Relaxed structures from a DFT study of Sn on Si's site at the Lomer edge dislocation in Si (Fd-3m)

They can include metastable forms and reference structures, such as a clean host or a free molecule. Learned potentials proposed many of the starting structures, and made any amorphous part.

The defect in the dipole's cell (Si559Sn), relaxed in r2SCAN:
560
Lattice="19.118 -19.3038 -1.9265 19.1181 19.3038 1.9234 0 0 15.3992" pbc="T T T"
Si 19.198 -17.252 -0.001
Si 21.216 -15.87 -0.002
Si 17.388 -15.846 -0.001
Si 23.489 -11.759 0.014
Si 15.874 -11.708 0.015
Si 19.629 -11.746 -0.004
Si 12.122 -11.558 0
Si 17.758 -10.356 0.019
Si 21.577 -10.381 0.019
Si 25.457 -10.372 -0.001
Si 10.192 -10.291 -0.001
Si 14.046 -10.297 0
Si 8.272 -6.472 -0.001
Si 12.112 -6.471 -0.001
Si 15.825 -6.31 0
Si 23.396 -6.169 0
Si 27.354 -6.033 -0.002
Si 31.277 -6.034 -0.002
Si 10.192 -5.237 0
Si 6.489 -5.023 0
Si 13.897 -5.022 -0.002
Si 17.546 -4.776 0.024
Si 21.412 -4.771 0.022
Si 25.288 -4.738 -0.002
Si 33.339 -4.739 -0.002
Si 29.314 -4.57 -0.002
Si 9.002 -1.246 -0.001
Si 11.384 -1.244 -0.001
Si 5.411 -0.767 0
Si 14.972 -0.757 -0.001
Si 1.54 -0.71 0
Si 18.848 -0.704 0
Si 22.723 -0.662 -0.001
Si 35.903 -0.667 -0.003
Si 26.663 -0.543 -0.002
Si 31.96 -0.545 -0.003
Si 19.516 -6.085 0.141
Si 18.849 -18.595 1.924
Si 17.578 -14.491 1.924
Si 21.396 -14.501 1.925
Si 23.407 -13.154 1.933
Si 19.531 -13.111 1.923
Si 15.812 -13.013 1.937
Si 10.193 -9.011 1.924
Si 14.047 -9.011 1.924
Si 17.778 -8.983 1.922
Si 21.554 -8.953 1.921
Si 25.452 -8.934 1.923
Si 29.314 -8.925 1.923
Si 8.261 -7.746 1.924
Si 12.124 -7.746 1.924
Si 15.889 -7.621 1.926
Si 23.472 -7.568 1.925
Si 27.377 -7.482 1.923
Si 10.192 -3.992 1.924
Si 6.582 -3.722 1.925
Si 13.804 -3.718 1.923
Si 17.368 -3.429 1.942
Si 21.232 -3.406 1.938
Si 25.165 -3.338 1.924
Si 33.464 -3.342 1.923
Si 29.315 -3.108 1.923
Si 8.504 -2.478 1.924
Si 11.88 -2.477 1.924
Si 4.986 -2.099 1.925
Si 15.386 -2.078 1.933
Si 19.197 -2.044 1.927
Si 23.069 -1.998 1.935
Si 35.569 -2.021 1.922
Si 27.059 -1.892 1.923
Si 31.568 -1.895 1.922
Si 7.941 1.892 1.924
Si 12.447 1.898 1.924
Si 3.939 2.019 1.925
Si 16.45 2.026 1.924
Si 20.309 2.059 1.924
Si 24.105 2.103 1.923
Si 34.519 2.097 1.922
Si 27.622 2.48 1.921
Si 30.998 2.475 1.923
Si 10.195 3.112 1.924
Si 6.047 3.339 1.925
Si 14.343 3.345 1.924
Si 18.291 3.441 1.924
Si 22.118 3.465 1.924
Si 25.701 3.726 1.922
Si 32.92 3.717 1.923
Si 29.312 3.993 1.922
Si 8.263 7.482 1.925
Si 12.134 7.484 1.924
Si 16.039 7.571 1.924
Si 19.88 7.565 1.923
Si 23.612 7.626 1.922
Si 27.379 7.749 1.922
Si 10.199 8.927 1.924
Si 14.06 8.936 1.924
Si 17.956 8.958 1.924
Si 21.723 8.987 1.923
Si 25.455 9.011 1.923
Si 23.68 12.994 1.923
Si 16.112 13.137 1.924
Si 19.976 13.109 1.924
Si 18.113 14.498 1.924
Si 21.928 14.488 1.924
Si 19.624 -7.558 1.962
Si 19.199 -17.253 3.849
Si 21.216 -15.871 3.849
Si 17.389 -15.846 3.849
Si 15.89 -11.684 3.849
Si 19.627 -11.741 3.847
Si 23.471 -11.736 3.847
Si 12.125 -11.557 3.849
Si 25.45 -10.37 3.848
Si 10.194 -10.291 3.849
Si 14.048 -10.294 3.849
Si 17.781 -10.321 3.847
Si 21.552 -10.347 3.846
Si 8.273 -6.472 3.849
Si 12.115 -6.471 3.848
Si 15.824 -6.307 3.85
Si 23.396 -6.163 3.849
Si 27.351 -6.033 3.848
Si 31.275 -6.034 3.847
Si 10.194 -5.238 3.849
Si 6.49 -5.024 3.849
Si 13.896 -5.02 3.848
Si 21.395 -4.8 3.85
Si 25.289 -4.737 3.848
Si 33.338 -4.74 3.847
Si 29.313 -4.57 3.847
Si 9.002 -1.246 3.849
Si 11.383 -1.243 3.849
Si 5.412 -0.767 3.85
Si 1.54 -0.711 3.85
Si 35.903 -0.668 3.847
Si 26.664 -0.541 3.848
Si 31.96 -0.545 3.847
Si 7.547 0.543 3.85
Si 16.781 0.674 3.85
Si 20.658 0.719 3.85
Si 34.095 0.765 3.847
Si 28.12 1.248 3.847
Si 30.501 1.243 3.848
Si 10.196 4.573 3.849
Si 14.219 4.743 3.849
Si 18.112 4.811 3.848
Si 21.929 4.821 3.848
Si 25.608 5.029 3.846
Si 29.31 5.238 3.848
Si 12.157 6.037 3.849
Si 16.11 6.17 3.849
Si 19.976 6.199 3.848
Si 23.68 6.315 3.847
Si 27.392 6.475 3.847
Si 31.23 6.47 3.848
Si 17.956 10.348 3.849
Si 21.723 10.322 3.848
Si 25.456 10.295 3.848
Si 14.059 10.371 3.849
Si 16.038 11.735 3.849
Si 19.879 11.743 3.848
Si 23.613 11.682 3.848
Si 12.132 11.822 3.849
Si 22.118 15.844 3.849
Si 18.292 15.868 3.849
Si 20.309 17.25 3.848
Si 19.529 -6.189 3.869
Si 17.573 -4.809 3.852
Si 14.966 -0.75 3.855
Si 18.848 -0.701 3.851
Si 22.728 -0.65 3.855
Si 12.834 0.552 3.851
Si 3.604 0.666 3.85
Si 24.535 0.779 3.853
Si 6.179 4.729 3.855
Si 33.004 5.01 3.853
Si 8.235 6.034 3.85
Si 18.849 -18.597 5.773
Si 17.578 -14.488 5.773
Si 21.395 -14.498 5.772
Si 19.53 -13.109 5.772
Si 23.397 -13.138 5.772
Si 15.824 -12.996 5.773
Si 10.195 -9.01 5.774
Si 14.05 -9.009 5.773
Si 17.782 -8.984 5.772
Si 21.552 -8.956 5.772
Si 25.449 -8.933 5.772
Si 29.313 -8.925 5.772
Si 8.262 -7.746 5.774
Si 12.126 -7.745 5.774
Si 15.893 -7.622 5.773
Si 19.628 -7.562 5.774
Si 23.47 -7.568 5.772
Si 27.376 -7.481 5.772
Si 10.194 -3.993 5.773
Si 6.583 -3.723 5.774
Si 13.804 -3.718 5.773
Si 17.385 -3.452 5.773
Si 21.217 -3.429 5.773
Si 25.163 -3.338 5.772
Si 33.463 -3.342 5.772
Si 29.314 -3.109 5.772
Si 8.505 -2.48 5.773
Si 11.881 -2.477 5.774
Si 4.987 -2.1 5.774
Si 15.396 -2.09 5.773
Si 19.196 -2.048 5.773
Si 23.058 -2.012 5.773
Si 35.569 -2.022 5.771
Si 27.058 -1.891 5.772
Si 31.568 -1.896 5.772
Si 7.943 1.89 5.776
Si 12.443 1.902 5.774
Si 3.939 2.018 5.775
Si 16.45 2.028 5.773
Si 20.309 2.063 5.773
Si 24.109 2.113 5.773
Si 34.52 2.096 5.772
Si 27.621 2.481 5.772
Si 30.996 2.472 5.776
Si 10.194 3.113 5.774
Si 6.049 3.335 5.778
Si 14.342 3.346 5.774
Si 18.291 3.443 5.774
Si 22.118 3.468 5.774
Si 25.705 3.733 5.773
Si 32.917 3.713 5.777
Si 29.312 3.992 5.773
Si 8.259 7.483 5.774
Si 12.132 7.485 5.774
Si 16.037 7.572 5.774
Si 19.88 7.565 5.773
Si 23.613 7.626 5.773
Si 27.381 7.749 5.773
Si 10.195 8.928 5.774
Si 14.058 8.936 5.774
Si 17.956 8.958 5.774
Si 21.724 8.987 5.773
Si 25.457 9.012 5.773
Si 23.68 12.994 5.773
Si 16.111 13.137 5.774
Si 19.976 13.109 5.773
Si 18.112 14.498 5.773
Si 21.928 14.487 5.773
Si 19.198 -17.253 7.697
Si 21.216 -15.871 7.696
Si 17.389 -15.846 7.696
Si 15.89 -11.683 7.697
Si 19.627 -11.741 7.698
Si 23.471 -11.736 7.697
Si 12.125 -11.557 7.698
Si 25.45 -10.37 7.697
Si 10.195 -10.29 7.699
Si 14.048 -10.294 7.698
Si 17.78 -10.321 7.698
Si 21.552 -10.347 7.698
Si 8.273 -6.472 7.699
Si 12.115 -6.47 7.698
Si 15.824 -6.307 7.697
Si 19.529 -6.19 7.679
Si 23.396 -6.163 7.696
Si 27.351 -6.033 7.697
Si 31.275 -6.034 7.697
Si 10.194 -5.238 7.699
Si 6.49 -5.024 7.699
Si 13.897 -5.02 7.698
Si 17.574 -4.809 7.695
Si 21.395 -4.801 7.697
Si 25.289 -4.737 7.696
Si 33.338 -4.74 7.697
Si 29.313 -4.57 7.697
Si 9.003 -1.249 7.698
Si 11.384 -1.244 7.699
Si 5.412 -0.768 7.699
Si 14.965 -0.751 7.691
Si 1.54 -0.712 7.699
Si 18.848 -0.701 7.697
Si 35.903 -0.669 7.696
Si 22.728 -0.649 7.691
Si 26.662 -0.542 7.697
Si 31.96 -0.546 7.697
Si 7.548 0.54 7.699
Si 12.834 0.552 7.696
Si 3.604 0.664 7.699
Si 16.781 0.674 7.697
Si 20.657 0.719 7.696
Si 24.535 0.779 7.694
Si 34.096 0.763 7.696
Si 28.117 1.246 7.696
Si 30.497 1.238 7.698
Si 10.194 4.573 7.699
Si 6.171 4.739 7.699
Si 14.218 4.743 7.699
Si 18.112 4.812 7.699
Si 21.929 4.822 7.699
Si 25.609 5.029 7.699
Si 33.013 5.021 7.697
Si 29.311 5.238 7.698
Si 8.233 6.035 7.699
Si 12.156 6.037 7.699
Si 16.11 6.17 7.699
Si 19.976 6.199 7.699
Si 23.681 6.315 7.698
Si 27.393 6.476 7.698
Si 31.232 6.472 7.697
Si 17.956 10.348 7.699
Si 21.724 10.322 7.698
Si 25.457 10.295 7.698
Si 14.058 10.371 7.699
Si 16.038 11.735 7.699
Si 19.879 11.742 7.698
Si 23.613 11.682 7.698
Si 12.131 11.822 7.699
Si 22.118 15.843 7.698
Si 18.292 15.867 7.698
Si 20.309 17.249 7.698
Si 18.849 -18.595 9.622
Si 17.578 -14.491 9.621
Si 21.396 -14.501 9.62
Si 23.407 -13.153 9.612
Si 19.531 -13.112 9.621
Si 15.812 -13.012 9.61
Si 10.193 -9.011 9.624
Si 14.047 -9.011 9.623
Si 17.778 -8.983 9.622
Si 21.553 -8.953 9.622
Si 25.452 -8.934 9.622
Si 29.314 -8.925 9.622
Si 8.262 -7.746 9.624
Si 12.125 -7.746 9.623
Si 15.889 -7.622 9.621
Si 19.623 -7.558 9.586
Si 23.472 -7.568 9.619
Si 27.377 -7.481 9.622
Si 10.193 -3.992 9.623
Si 6.582 -3.723 9.624
Si 13.805 -3.718 9.623
Si 17.368 -3.429 9.604
Si 21.233 -3.406 9.607
Si 25.165 -3.338 9.621
Si 33.464 -3.342 9.622
Si 29.315 -3.108 9.622
Si 8.504 -2.479 9.623
Si 11.881 -2.478 9.624
Si 4.986 -2.1 9.624
Si 15.386 -2.078 9.613
Si 19.197 -2.045 9.62
Si 23.069 -1.997 9.611
Si 35.569 -2.021 9.622
Si 27.059 -1.892 9.622
Si 31.568 -1.896 9.622
Si 7.943 1.89 9.621
Si 12.447 1.898 9.623
Si 3.939 2.018 9.623
Si 16.45 2.026 9.623
Si 20.308 2.059 9.622
Si 24.105 2.103 9.623
Si 34.52 2.097 9.62
Si 27.621 2.48 9.621
Si 30.996 2.472 9.62
Si 10.195 3.111 9.623
Si 6.049 3.335 9.62
Si 14.343 3.345 9.623
Si 18.291 3.441 9.623
Si 22.118 3.465 9.623
Si 25.701 3.726 9.623
Si 32.917 3.713 9.617
Si 29.311 3.991 9.621
Si 8.259 7.483 9.623
Si 12.132 7.485 9.624
Si 16.037 7.572 9.624
Si 19.879 7.565 9.624
Si 23.613 7.626 9.623
Si 27.381 7.75 9.623
Si 10.195 8.928 9.624
Si 14.058 8.936 9.624
Si 17.955 8.958 9.624
Si 21.723 8.987 9.623
Si 25.457 9.012 9.623
Si 23.681 12.994 9.622
Si 16.111 13.137 9.624
Si 19.976 13.109 9.623
Si 18.112 14.497 9.623
Si 21.928 14.487 9.623
Si 19.516 -6.087 11.407
Si 19.198 -17.252 11.547
Si 21.216 -15.87 11.546
Si 17.388 -15.846 11.546
Si 23.488 -11.758 11.532
Si 15.873 -11.708 11.532
Si 19.629 -11.747 11.548
Si 12.122 -11.559 11.547
Si 17.759 -10.356 11.525
Si 21.576 -10.38 11.525
Si 25.457 -10.372 11.545
Si 10.191 -10.292 11.548
Si 14.045 -10.297 11.547
Si 8.272 -6.472 11.549
Si 12.113 -6.471 11.548
Si 15.825 -6.31 11.546
Si 23.396 -6.169 11.545
Si 27.354 -6.033 11.547
Si 31.277 -6.034 11.547
Si 10.192 -5.237 11.548
Si 6.489 -5.023 11.549
Si 13.897 -5.022 11.548
Si 17.547 -4.777 11.522
Si 21.411 -4.771 11.523
Si 25.287 -4.739 11.546
Si 33.339 -4.739 11.547
Si 29.314 -4.57 11.546
Si 9.003 -1.246 11.548
Si 11.384 -1.244 11.549
Si 5.412 -0.767 11.549
Si 14.972 -0.757 11.548
Si 1.54 -0.711 11.549
Si 18.848 -0.704 11.546
Si 22.723 -0.662 11.547
Si 35.903 -0.668 11.546
Si 26.663 -0.543 11.547
Si 31.96 -0.545 11.547
Si 7.547 0.543 11.548
Si 12.838 0.548 11.549
Si 3.605 0.666 11.549
Si 16.783 0.673 11.548
Si 20.658 0.715 11.547
Si 24.53 0.77 11.548
Si 34.095 0.764 11.546
Si 28.119 1.246 11.546
Si 30.5 1.242 11.547
Si 10.197 4.572 11.548
Si 6.179 4.729 11.543
Si 14.219 4.742 11.548
Si 18.112 4.81 11.548
Si 21.928 4.819 11.548
Si 25.607 5.027 11.547
Si 33.004 5.01 11.54
Si 29.309 5.237 11.546
Si 8.236 6.033 11.547
Si 12.158 6.036 11.548
Si 16.111 6.169 11.548
Si 19.976 6.198 11.548
Si 23.68 6.313 11.547
Si 27.391 6.474 11.547
Si 31.23 6.47 11.545
Si 17.956 10.349 11.549
Si 21.723 10.322 11.548
Si 25.456 10.295 11.548
Si 14.059 10.371 11.549
Si 16.038 11.735 11.549
Si 19.879 11.743 11.548
Si 23.613 11.682 11.547
Si 12.132 11.822 11.549
Si 22.118 15.843 11.548
Si 18.292 15.867 11.548
Si 20.309 17.249 11.548
Si 18.849 -18.594 13.473
Si 17.576 -14.491 13.472
Si 21.397 -14.501 13.472
Si 19.531 -13.115 13.472
Si 23.4 -13.143 13.472
Si 15.821 -13.001 13.473
Si 17.648 -9.089 13.471
Si 21.695 -9.059 13.472
Si 10.178 -9.013 13.473
Si 14.016 -9.011 13.473
Si 25.486 -8.934 13.472
Si 29.329 -8.926 13.472
Si 8.252 -7.745 13.474
Si 12.102 -7.745 13.473
Si 15.853 -7.626 13.473
Sn 19.637 -7.553 13.475
Si 23.517 -7.575 13.472
Si 27.4 -7.481 13.472
Si 10.194 -3.992 13.473
Si 6.583 -3.723 13.474
Si 13.805 -3.72 13.473
Si 17.386 -3.447 13.472
Si 21.21 -3.433 13.472
Si 25.161 -3.341 13.472
Si 33.464 -3.342 13.472
Si 29.313 -3.109 13.472
Si 8.505 -2.479 13.473
Si 11.882 -2.477 13.473
Si 4.987 -2.099 13.474
Si 15.396 -2.091 13.473
Si 19.197 -2.045 13.473
Si 23.053 -2.018 13.472
Si 35.569 -2.021 13.471
Si 27.056 -1.893 13.472
Si 31.568 -1.895 13.472
Si 7.941 1.892 13.473
Si 12.447 1.898 13.473
Si 3.939 2.019 13.473
Si 16.45 2.025 13.473
Si 20.309 2.058 13.473
Si 24.105 2.103 13.473
Si 34.519 2.097 13.471
Si 27.622 2.48 13.471
Si 30.998 2.475 13.472
Si 10.195 3.111 13.473
Si 6.047 3.339 13.473
Si 14.343 3.344 13.473
Si 18.291 3.44 13.473
Si 22.118 3.464 13.473
Si 25.701 3.726 13.472
Si 32.919 3.717 13.471
Si 29.311 3.992 13.472
Si 8.264 7.482 13.472
Si 12.134 7.484 13.473
Si 16.039 7.571 13.473
Si 19.88 7.565 13.473
Si 23.612 7.625 13.472
Si 27.379 7.748 13.471
Si 10.199 8.928 13.473
Si 14.06 8.936 13.473
Si 17.956 8.958 13.473
Si 21.723 8.986 13.472
Si 25.455 9.011 13.472
Si 23.68 12.994 13.472
Si 16.112 13.137 13.474
Si 19.976 13.109 13.473
Si 18.113 14.498 13.473
Si 21.928 14.488 13.473
Si 7.547 0.543 15.398
Si 12.838 0.548 15.398
Si 3.604 0.666 15.399
Si 16.782 0.673 15.398
Si 20.658 0.716 15.398
Si 24.53 0.77 15.397
Si 34.095 0.765 15.396
Si 28.119 1.246 15.396
Si 30.5 1.243 15.397
Si 10.195 4.573 15.398
Si 6.174 4.735 15.398
Si 14.219 4.742 15.398
Si 18.112 4.81 15.398
Si 21.929 4.819 15.398
Si 25.608 5.027 15.397
Si 33.011 5.018 15.396
Si 29.311 5.238 15.397
Si 8.234 6.035 15.398
Si 12.158 6.037 15.398
Si 16.111 6.169 15.398
Si 19.976 6.198 15.398
Si 23.68 6.313 15.397
Si 27.391 6.474 15.397
Si 31.232 6.472 15.396
Si 17.957 10.348 15.398
Si 21.722 10.322 15.397
Si 25.45 10.294 15.397
Si 14.065 10.371 15.398
Si 16.042 11.735 15.398
Si 19.879 11.743 15.398
Si 23.609 11.683 15.397
Si 12.142 11.822 15.399
Si 22.118 15.843 15.398
Si 18.292 15.868 15.398
Si 20.309 17.25 15.398
